Relaxed crystal structures

Li2ZnGeS4 (Pmn21), relaxed in HSE06:
{"group": "Pmn2_1", "cell": {"a": 7.466, "b": 6.85, "c": 6.26}, "sites": [["Li", "4b", 0.2468, 0.1681, 0], ["Zn", "2a", 0, 0.3532, 0.498], ["Ge", "2a", 0, 0.6631, 1.0008], ["S", "2a", 0, 0.3616, 0.8751], ["S", "2a", 0, 0.6671, 0.3554], ["S", "4b", 0.2413, 0.8247, 0.8879]]}

Ca3GeS4 (Pmn21), relaxed in HSE06:
{"group": "Pmn2_1", "cell": {"a": 8.06, "b": 5.693, "c": 8.05}, "sites": [["Ca", "4b", 0.2489, 0.4972, 0.255], ["Ca", "2a", 0, 0, 0.5039], ["Ge", "2a", 0, 0.0223, 0.0319], ["S", "2a", 0, 0.4505, 0.0065], ["S", "2a", 0, 0.5, 0.5069], ["S", "4b", 0.2261, 0.0002, 0.2332]]}

Ca3GeS4 (Pmmn), relaxed in HSE06:
{"group": "Pmmn", "origin": 2, "cell": {"a": 7.954, "b": 11.318, "c": 4.042}, "sites": [["Ca", "2a", 0.25, 0.25, 0.4764], ["Ca", "4c", 0, 0, 0], ["Ge", "2b", 0.25, 0.75, 0.434], ["S", "4e", 0.25, 0.5019, 0.4901], ["S", "4f", 0.5037, 0.25, 0.9669]]}

Ba3GeS4 (Pmn21), relaxed in HSE06:
{"group": "Pmn2_1", "cell": {"a": 8.96, "b": 6.301, "c": 8.907}, "sites": [["Ba", "4b", 0.2476, 0.4948, 0.25], ["Ba", "2a", 0, -0.0002, 0.4966], ["Ge", "2a", 0, 0.0334, 0.0336], ["S", "2a", 0, 0.4151, 0.002], ["S", "2a", 0, 0.4999, 0.5039], ["S", "4b", 0.2057, 0, 0.2078]]}

CaMg3S4 (Pmn21), relaxed in HSE06:
{"group": "Pmn2_1", "cell": {"a": 8.369, "b": 7.218, "c": 6.48}, "sites": [["Mg", "4b", 0.2522, 0.1633, 0], ["Mg", "2a", 0, 0.3224, 0.5024], ["Ca", "2a", 0, 0.6636, -0.0116], ["S", "2a", 0, 0.3022, 0.8796], ["S", "2a", 0, 0.6583, 0.417], ["S", "4b", 0.2672, 0.8443, 0.8767]]}

Cu2BeGeS4 (Pmn21), relaxed in HSE06:
{"group": "Pmn2_1", "cell": {"a": 7.12, "b": 6.457, "c": 6.045}, "sites": [["Cu", "4b", 0.2503, 0.1686, 0], ["Be", "2a", 0, 0.3443, 0.4868], ["Ge", "2a", 0, 0.6545, 0.9896], ["S", "2a", 0, 0.3415, 0.8387], ["S", "2a", 0, 0.645, 0.3602], ["S", "4b", 0.2585, 0.827, 0.8787]]}

Ag2BeGeS4 (Pmn21), relaxed in HSE06:
{"group": "Pmn2_1", "cell": {"a": 7.143, "b": 7.065, "c": 6.324}, "sites": [["Ag", "4b", 0.248, 0.1592, 0], ["Be", "2a", 0, 0.3552, 0.4818], ["Ge", "2a", 0, 0.6447, 0.9877], ["S", "2a", 0, 0.3712, 0.8192], ["S", "2a", 0, 0.6207, 0.339], ["S", "4b", 0.2578, 0.8101, 0.8984]]}

Na2GeSiS4 (Pmn21), relaxed in HSE06:
{"group": "Pmn2_1", "cell": {"a": 9.107, "b": 7.269, "c": 5.838}, "sites": [["Na", "4b", 0.2539, 0.173, 0.93], ["Ge", "2a", 0, 0.3095, 0.452], ["Si", "2a", 0, 0.6496, -0.0166], ["S", "2a", 0, 0.3708, 0.8543], ["S", "2a", 0, 0.6165, 0.3521], ["S", "4b", 0.1962, 0.791, 0.9081]]}

K2GeSiS4 (Pmn21), relaxed in HSE06:
{"group": "Pmn2_1", "cell": {"a": 9.49, "b": 8.13, "c": 6.139}, "sites": [["K", "4b", 0.2474, 0.1679, 0.92], ["Ge", "2a", 0, 0.3442, 0.4485], ["Si", "2a", 0, 0.6496, 0.9695], ["S", "2a", 0, 0.4051, 0.8233], ["S", "2a", 0, 0.6069, 0.3228], ["S", "4b", 0.1879, 0.7774, 0.9109]]}

Sr3GeS4 (Pmn21), relaxed in HSE06:
{"group": "Pmn2_1", "cell": {"a": 8.483, "b": 5.986, "c": 8.459}, "sites": [["Sr", "4b", 0.248, 0.4966, 0.25], ["Sr", "2a", 0, -0.0001, 0.4983], ["Ge", "2a", 0, 0.0277, 0.0303], ["S", "2a", 0, 0.4315, 0.0012], ["S", "2a", 0, 0.4999, 0.5031], ["S", "4b", 0.2158, 0.0003, 0.2179]]}
